Relaxed surfaces of NaB6 (P6/mmm)

Miller indices refer to the conventional cell with roughly a = 8.2 Å, c = 4.2 Å. A slab's termination, or an adsorbate's site, needn't be the most stable one. Unless it was free, the lattice is the bulk crystal's, which may come from another functional.

A (0001) slab with N added as an adsorbate (72 B, 1 N and 12 Na atoms), relaxed in RPBE with the first 50 atoms held:
85
Lattice="8.2552 0 0 0 14.2984 0 0 0 23.3233" pbc="T T F"
Na 0 9.515 6.267
Na 4.128 11.933 6.267
B 2.064 10.724 7.345
B 6.191 10.724 7.345
B 4.128 0.025 7.396
B 2.064 3.575 7.383
B 6.191 3.575 7.383
B 0 7.124 7.396
Na 0 0.462 8.376
B 3.176 0.908 8.387
B 5.079 0.908 8.387
B 2.357 2.31 8.385
B 5.898 2.31 8.385
B 0.816 3.2 8.381
B 7.439 3.2 8.381
B 3.311 3.949 8.381
B 4.944 3.949 8.381
B 1.771 4.839 8.385
B 6.484 4.839 8.385
B 0.951 6.241 8.387
B 7.304 6.241 8.387
Na 4.128 6.687 8.376
B 0.997 8.012 8.375
B 7.258 8.012 8.375
B 1.795 9.438 8.368
B 6.461 9.438 8.368
B 3.314 10.334 8.37
B 4.941 10.334 8.37
B 0.814 11.114 8.37
B 7.442 11.114 8.37
B 2.333 12.009 8.368
B 5.922 12.009 8.368
B 3.13 13.436 8.375
B 5.125 13.436 8.375
B 2.064 3.575 9.542
B 6.191 3.575 9.542
B 0 7.151 9.525
B 2.064 10.724 9.508
B 6.191 10.724 9.508
B 4.128 14.297 9.525
Na 4.128 2.385 10.423
Na 0 4.764 10.423
Na 0 9.534 10.4
Na 4.128 11.914 10.4
B 4.128 0.002 11.299
B 2.064 3.575 11.315
B 6.191 3.575 11.315
B 0 7.148 11.299
B 2.064 10.724 11.281
B 6.191 10.724 11.281
B 7.289 8.046 12.447
B 1.768 9.46 12.437
B 6.479 9.458 12.439
B 3.312 10.354 12.442
B 4.944 10.355 12.442
B 0.816 11.096 12.443
B 7.438 11.092 12.445
B 2.356 11.99 12.438
B 5.905 11.99 12.44
B 5.093 13.4 12.447
B 3.133 0.862 12.459
B 5.115 0.896 12.486
B 2.321 2.277 12.475
B 5.916 2.328 12.47
B 0.79 3.187 12.5
B 7.406 3.208 12.463
B 4.978 3.937 12.465
B 3.339 3.96 12.5
B 6.472 4.816 12.473
B 1.811 4.874 12.475
B 0.993 6.287 12.46
B 7.271 6.25 12.488
Na 4.138 7.62 12.537
B 0.955 8.053 12.46
B 3.171 13.397 12.46
Na 8.228 13.836 12.531
B 8.243 7.172 13.435
B 2.065 10.724 13.441
B 6.19 10.723 13.444
B 4.14 14.277 13.434
B 2.063 3.576 13.467
B 6.194 3.571 13.835
Na 4.139 2.375 14.799
Na 8.245 4.773 14.799
N 6.192 3.574 15.175

A (0001) slab (72 B and 12 Na atoms), relaxed in RPBE with the first 50 atoms held:
84
Lattice="8.2552 0 0 0 14.2984 0 0 0 23.3233" pbc="T T F"
Na 0 9.515 6.267
Na 4.128 11.933 6.267
B 2.064 10.724 7.345
B 6.191 10.724 7.345
B 4.128 0.025 7.396
B 2.064 3.575 7.383
B 6.191 3.575 7.383
B 0 7.124 7.396
Na 0 0.462 8.376
B 3.176 0.908 8.387
B 5.079 0.908 8.387
B 2.357 2.31 8.385
B 5.898 2.31 8.385
B 0.816 3.2 8.381
B 7.439 3.2 8.381
B 3.311 3.949 8.381
B 4.944 3.949 8.381
B 1.771 4.839 8.385
B 6.484 4.839 8.385
B 0.951 6.241 8.387
B 7.304 6.241 8.387
Na 4.128 6.687 8.376
B 0.997 8.012 8.375
B 7.258 8.012 8.375
B 1.795 9.438 8.368
B 6.461 9.438 8.368
B 3.314 10.334 8.37
B 4.941 10.334 8.37
B 0.814 11.114 8.37
B 7.442 11.114 8.37
B 2.333 12.009 8.368
B 5.922 12.009 8.368
B 3.13 13.436 8.375
B 5.125 13.436 8.375
B 2.064 3.575 9.542
B 6.191 3.575 9.542
B 0 7.151 9.525
B 2.064 10.724 9.508
B 6.191 10.724 9.508
B 4.128 14.297 9.525
Na 4.128 2.385 10.423
Na 0 4.764 10.423
Na 0 9.534 10.4
Na 4.128 11.914 10.4
B 4.128 0.002 11.299
B 2.064 3.575 11.315
B 6.191 3.575 11.315
B 0 7.148 11.299
B 2.064 10.724 11.281
B 6.191 10.724 11.281
B 3.13 0.863 12.45
B 5.127 0.862 12.449
B 0.999 6.287 12.449
B 7.257 6.287 12.45
Na 4.134 7.605 12.449
B 0.949 8.059 12.436
B 7.303 8.056 12.436
B 1.77 9.459 12.438
B 6.484 9.459 12.438
B 3.311 10.347 12.443
B 4.943 10.348 12.443
B 0.816 11.101 12.443
B 7.439 11.099 12.443
B 2.357 11.989 12.438
B 5.898 11.988 12.439
B 3.179 13.389 12.435
B 5.08 13.391 12.436
Na 8.237 13.843 12.448
B 2.333 2.289 12.456
B 5.924 2.288 12.455
B 0.814 3.186 12.454
B 7.442 3.185 12.453
B 3.314 3.963 12.454
B 4.941 3.964 12.454
B 1.796 4.861 12.455
B 6.46 4.86 12.456
B 0 7.172 13.428
B 2.064 10.724 13.44
B 6.191 10.723 13.441
B 4.128 14.275 13.428
B 2.064 3.575 13.48
B 6.191 3.574 13.48
Na 4.127 2.37 14.557
Na 0.001 4.779 14.557
